Relaxed structures from a DFT study of YCp3 adsorbed on α-cristobalite SiO2(101) with 4.9 single silanols per nm²

They can include metastable forms and reference structures, such as a clean host or a free molecule. Learned potentials proposed many of the starting structures, and made any amorphous part.

A slab (C15H31O64Si32Y), relaxed in r2SCAN+rVV10 with the first 40 atoms held:
143
Lattice="12.8567 0 0 -2.0524 12.6918 0 0 0 29" pbc="T T F"
H 7.08 2.814 5
H 3.353 5.987 5
H -0.375 9.16 5
H 8.755 12.333 5
H 1.73 0.184 5.474
H 10.859 3.357 5.474
H 7.132 6.53 5.474
H 3.405 9.703 5.474
O 5.86 1.102 6.332
O 2.133 4.275 6.332
O 11.262 7.448 6.332
O 7.535 10.621 6.332
Si 6.589 2.542 6.355
Si 2.862 5.715 6.355
Si -0.866 8.888 6.355
Si 8.264 12.061 6.355
Si 2.254 0.294 6.843
O 9.267 0.518 6.773
Si 11.383 3.467 6.843
O 5.539 3.691 6.773
Si 7.656 6.64 6.843
O 1.812 6.864 6.773
Si 3.929 9.813 6.843
O 10.941 10.037 6.773
O 0 2.816 6.898
O 9.129 5.989 6.898
O 5.402 9.162 6.898
O 1.675 12.335 6.898
Si 5.232 0.017 7.345
O 2.383 1.84 7.29
Si 1.505 3.19 7.345
O 11.512 5.013 7.29
Si 10.634 6.363 7.345
O 7.785 8.186 7.29
Si 6.907 9.536 7.345
O 4.058 11.358 7.29
O 7.806 2.577 7.414
O 4.078 5.75 7.414
O 0.351 8.923 7.414
O 9.48 12.096 7.414
Si 5.377 4.896 7.832
Si 9.1 1.718 7.854
O 10.408 2.668 7.865
O 6.681 5.846 7.866
Si 1.654 8.065 7.853
O 2.953 9.023 7.862
Si 10.778 11.239 7.858
O -0.773 12.192 7.864
O 5.258 0.661 8.824
O 1.533 3.789 8.847
O 10.667 6.955 8.847
O 6.939 10.178 8.824
O 5.142 4.294 9.303
O 8.856 1.163 9.351
O 1.498 7.486 9.354
O 10.583 10.686 9.364
O 5.535 8.47 10.23
O 1.786 11.637 10.203
Si 4.608 0.366 10.264
O 0.049 2.14 10.269
Si 0.872 3.534 10.295
O 9.272 5.275 10.325
Si 10.05 6.694 10.315
Si 6.299 9.896 10.272
O 3.568 1.544 10.643
O -0.105 4.765 10.649
O 9.029 7.903 10.644
O 5.257 11.073 10.639
Si 5.697 4.489 10.801
Si 9.372 1.308 10.879
Si 1.999 7.687 10.884
Si 11.074 10.863 10.901
O 10.838 0.654 10.998
O 7.142 3.795 10.951
O 3.472 7.071 11.125
O -0.301 10.253 11.088
O 5.862 6.042 11.198
O 9.504 2.852 11.347
O 2.095 9.252 11.269
O -1.688 12.418 11.337
O 5.769 0.386 11.387
Si 12.349 1.085 11.376
O 2.03 3.483 11.433
Si 8.645 4.226 11.388
O 11.215 6.709 11.436
Si 5.028 7.418 11.358
O 7.466 9.906 11.389
Si 1.243 10.619 11.35
Si 3.412 2.714 11.742
O 8.352 0.505 11.845
O 4.629 3.761 11.766
Si -0.295 5.89 11.809
O 0.967 6.902 11.84
Si 8.783 9.043 11.767
O 10.051 10.041 11.848
Si 5.026 12.21 11.769
O 8.689 4.958 12.832
O 5.276 8.046 12.84
O 1.414 11.338 12.8
O 12.497 1.715 12.863
H 12.148 2.599 13.026
H 6.198 8.054 13.14
O 3.423 2.052 13.248
H 6.398 2.391 13.178
O -0.489 5.167 13.24
O 8.408 8.345 13.191
H 2.297 11.324 13.193
O 4.659 11.527 13.201
H 3.069 1.156 13.34
H 2.604 4.939 13.375
H 8.848 7.515 13.407
H 5.074 10.686 13.42
H 8.135 4.58 13.535
H 5.802 4.957 13.793
H 0.237 5.173 13.881
C 6.421 2.834 14.163
C 2.558 4.805 14.447
C 6.126 4.19 14.482
H 0.974 3.24 14.725
H 0.317 12.573 14.753
C 1.675 3.94 15.159
H 4.105 6.22 15.153
H 2.948 12.294 15.287
H 7.015 1.126 15.442
C 6.746 2.167 15.358
C 3.346 5.489 15.385
Y 4.061 2.802 15.523
C 2.898 0.301 15.599
C 4.274 0.126 15.893
C 6.261 4.34 15.879
C 6.627 3.089 16.421
H 6.108 5.251 16.438
C 1.933 4.109 16.533
C 2.312 1.022 16.652
H 1.272 1.304 16.716
C 2.988 5.037 16.674
C 4.526 0.731 17.14
H 1.425 3.607 17.342
H 6.823 2.888 17.464
C 3.32 1.308 17.602
H 3.402 5.389 17.609
H 5.474 0.751 17.655
H 3.184 1.83 18.538

A slab (C15H31O64Si32Y), relaxed in r2SCAN+rVV10 with the first 40 atoms held:
143
Lattice="12.8567 0 0 -2.0524 12.6918 0 0 0 29" pbc="T T F"
H 7.08 2.814 5
H 3.353 5.987 5
H -0.375 9.16 5
H 8.755 12.333 5
H 1.73 0.184 5.474
H 10.859 3.357 5.474
H 7.132 6.53 5.474
H 3.405 9.703 5.474
O 5.86 1.102 6.332
O 2.133 4.275 6.332
O 11.262 7.448 6.332
O 7.535 10.621 6.332
Si 6.589 2.542 6.355
Si 2.862 5.715 6.355
Si -0.866 8.888 6.355
Si 8.264 12.061 6.355
Si 2.254 0.294 6.843
O 9.267 0.518 6.773
Si 11.383 3.467 6.843
O 5.539 3.691 6.773
Si 7.656 6.64 6.843
O 1.812 6.864 6.773
Si 3.929 9.813 6.843
O 10.941 10.037 6.773
O 0 2.816 6.898
O 9.129 5.989 6.898
O 5.402 9.162 6.898
O 1.675 12.335 6.898
Si 5.232 0.017 7.345
O 2.383 1.84 7.29
Si 1.505 3.19 7.345
O 11.512 5.013 7.29
Si 10.634 6.363 7.345
O 7.785 8.186 7.29
Si 6.907 9.536 7.345
O 4.058 11.358 7.29
O 7.806 2.577 7.414
O 4.078 5.75 7.414
O 0.351 8.923 7.414
O 9.48 12.096 7.414
Si 5.378 4.897 7.834
Si 9.101 1.719 7.853
O 10.409 2.669 7.865
O 6.683 5.845 7.866
Si 1.653 8.067 7.856
O 2.955 9.021 7.863
Si 10.774 11.238 7.854
O -0.772 12.186 7.866
O 5.279 0.632 8.835
O 1.535 3.79 8.847
O 10.673 6.952 8.848
O 6.941 10.186 8.82
O 8.861 1.163 9.347
O 5.144 4.314 9.314
O 1.489 7.518 9.368
O 10.538 10.677 9.351
O 5.593 8.426 10.206
O 1.819 11.607 10.24
Si 4.661 0.327 10.288
O 0.119 2.079 10.262
Si 0.901 3.494 10.301
O 9.318 5.235 10.321
Si 10.074 6.664 10.318
Si 6.322 9.871 10.27
O 3.615 1.508 10.65
O -0.106 4.691 10.687
O 9.032 7.847 10.667
O 5.254 11.011 10.669
Si 5.713 4.482 10.81
Si 9.397 1.285 10.869
O 7.164 3.794 10.931
Si 1.998 7.675 10.899
Si 11.067 10.815 10.875
O 10.87 0.641 10.957
O -0.308 10.179 10.972
O 3.488 7.087 11.093
O 5.862 6.026 11.253
Si 1.204 10.594 11.341
O -1.676 12.358 11.347
O 5.818 0.336 11.411
Si 12.381 1.039 11.364
O 9.519 2.823 11.363
O 2.075 3.462 11.422
Si 8.668 4.2 11.383
O 11.25 6.684 11.427
Si 5.043 7.415 11.351
O 2.054 9.223 11.374
O 7.503 9.886 11.371
Si 3.447 2.681 11.741
O 8.394 0.468 11.831
O 4.663 3.729 11.774
Si -0.28 5.843 11.821
O 1.001 6.83 11.84
Si 8.794 9.003 11.774
O 10.081 9.979 11.848
Si 5.078 12.158 11.806
O 1.31 11.418 12.745
O 8.702 4.94 12.826
O 5.254 8.095 12.818
O 12.515 1.668 12.853
H 12.145 2.542 13.021
H 6.402 2.349 13.141
H 6.168 8.123 13.14
H 3.286 1.031 13.243
O 3.433 1.989 13.233
O 8.406 8.32 13.2
O -0.491 5.156 13.268
H 4.871 10.533 13.317
O 4.88 11.495 13.267
H 2.548 4.839 13.407
H 8.802 7.463 13.397
H 8.169 4.546 13.536
H 1.197 10.965 13.586
H 5.844 4.894 13.856
H 0.24 5.146 13.904
C 6.424 2.75 14.143
C 6.148 4.094 14.516
C 2.538 4.71 14.48
H 2.086 0.058 14.693
H 0.941 3.17 14.821
H 2.706 12.221 14.929
H 4.128 6.109 15.126
C 1.67 3.86 15.227
H 6.973 0.976 15.346
C 6.725 2.026 15.31
C 3.368 5.39 15.387
C 2.731 0.295 15.53
Y 4.056 2.695 15.509
C 4.119 0.008 15.66
C 6.273 4.184 15.92
C 6.613 2.904 16.411
H 6.132 5.074 16.515
C 1.982 4.029 16.59
C 2.304 0.939 16.7
C 3.051 4.947 16.689
C 4.528 0.468 16.926
H 1.299 1.276 16.896
H 5.52 0.381 17.339
H 6.795 2.653 17.446
H 1.498 3.539 17.42
C 3.42 1.075 17.559
H 3.505 5.294 17.607
H 3.412 1.509 18.549

A slab (C15H31O64Si32Y), relaxed in r2SCAN+rVV10 with the first 40 atoms held:
143
Lattice="12.8567 0 0 -2.0524 12.6918 0 0 0 29" pbc="T T F"
H 7.08 2.814 5
H 3.353 5.987 5
H -0.375 9.16 5
H 8.755 12.333 5
H 1.73 0.184 5.474
H 10.859 3.357 5.474
H 7.132 6.53 5.474
H 3.405 9.703 5.474
O 5.86 1.102 6.332
O 2.133 4.275 6.332
O 11.262 7.448 6.332
O 7.535 10.621 6.332
Si 6.589 2.542 6.355
Si 2.862 5.715 6.355
Si -0.866 8.888 6.355
Si 8.264 12.061 6.355
Si 2.254 0.294 6.843
O 9.267 0.518 6.773
Si 11.383 3.467 6.843
O 5.539 3.691 6.773
Si 7.656 6.64 6.843
O 1.812 6.864 6.773
Si 3.929 9.813 6.843
O 10.941 10.037 6.773
O 0 2.816 6.898
O 9.129 5.989 6.898
O 5.402 9.162 6.898
O 1.675 12.335 6.898
Si 5.232 0.017 7.345
O 2.383 1.84 7.29
Si 1.505 3.19 7.345
O 11.512 5.013 7.29
Si 10.634 6.363 7.345
O 7.785 8.186 7.29
Si 6.907 9.536 7.345
O 4.058 11.358 7.29
O 7.806 2.577 7.414
O 4.078 5.75 7.414
O 0.351 8.923 7.414
O 9.48 12.096 7.414
Si 5.377 4.896 7.832
Si 9.1 1.719 7.855
O 10.409 2.667 7.866
O 6.682 5.845 7.867
Si 1.653 8.065 7.854
O 2.954 9.023 7.862
Si 10.778 11.238 7.858
O -0.773 12.191 7.864
O 5.258 0.659 8.825
O 1.532 3.788 8.847
O 10.675 6.958 8.845
O 6.939 10.18 8.823
O 5.137 4.301 9.305
O 8.852 1.17 9.354
O 1.495 7.489 9.355
O 10.58 10.682 9.363
O 5.548 8.452 10.217
O 1.803 11.621 10.205
Si 4.616 0.354 10.268
O 0.075 2.117 10.27
Si 0.882 3.52 10.299
O 9.301 5.247 10.305
Si 10.06 6.677 10.311
Si 6.306 9.882 10.271
O 9.021 7.869 10.647
O 3.57 1.525 10.655
O -0.106 4.739 10.664
O 5.257 11.048 10.652
Si 5.702 4.485 10.8
Si 9.373 1.301 10.881
O 7.152 3.8 10.933
Si 2 7.679 10.884
Si 11.074 10.845 10.9
O 10.844 0.655 10.986
O 3.477 7.065 11.114
O -0.297 10.244 11.075
O 5.861 6.034 11.218
O 2.094 9.24 11.286
O 5.782 0.377 11.385
Si 12.355 1.072 11.376
O 9.498 2.838 11.373
O 2.046 3.479 11.431
Si 8.653 4.222 11.38
O 11.223 6.698 11.433
Si 5.031 7.414 11.353
O 7.477 9.888 11.384
Si 1.245 10.61 11.351
O -1.698 12.396 11.352
Si 3.422 2.703 11.747
O 8.362 0.483 11.845
O 4.646 3.741 11.766
Si -0.291 5.875 11.814
O 0.975 6.881 11.838
Si 8.786 9.015 11.766
O 10.061 10.005 11.842
Si 5.031 12.193 11.774
O 8.692 4.978 12.813
O 5.272 8.062 12.829
O 1.403 11.335 12.8
O 12.5 1.705 12.862
H 12.141 2.585 13.026
H 6.191 8.061 13.135
H 6.412 2.423 13.189
O 8.409 8.317 13.189
H 2.282 11.321 13.199
O 4.667 11.514 13.209
O 3.431 2.053 13.258
O -0.49 5.166 13.25
H 3.064 1.164 13.363
H 2.549 4.911 13.397
H 8.812 7.461 13.376
H 5.041 10.648 13.4
H 8.131 4.612 13.517
H 5.779 4.984 13.788
H 0.233 5.175 13.893
C 6.429 2.873 14.171
C 6.113 4.226 14.481
C 2.521 4.788 14.471
H 0.955 3.211 14.79
H 0.303 12.594 14.779
H 4.064 6.226 15.136
C 1.661 3.918 15.206
H 2.955 12.317 15.233
C 6.762 2.219 15.37
C 3.317 5.489 15.389
H 7.046 1.182 15.461
Y 4.068 2.814 15.532
C 2.91 0.311 15.615
C 4.295 0.136 15.866
C 6.244 4.388 15.877
C 6.628 3.145 16.428
H 6.077 5.3 16.43
C 1.943 4.1 16.574
C 2.352 1.016 16.693
C 2.989 5.043 16.688
H 1.315 1.294 16.791
C 4.58 0.724 17.114
H 1.456 3.6 17.396
H 6.825 2.953 17.472
H 5.542 0.741 17.601
C 3.387 1.295 17.616
H 3.418 5.405 17.612
H 3.277 1.807 18.562
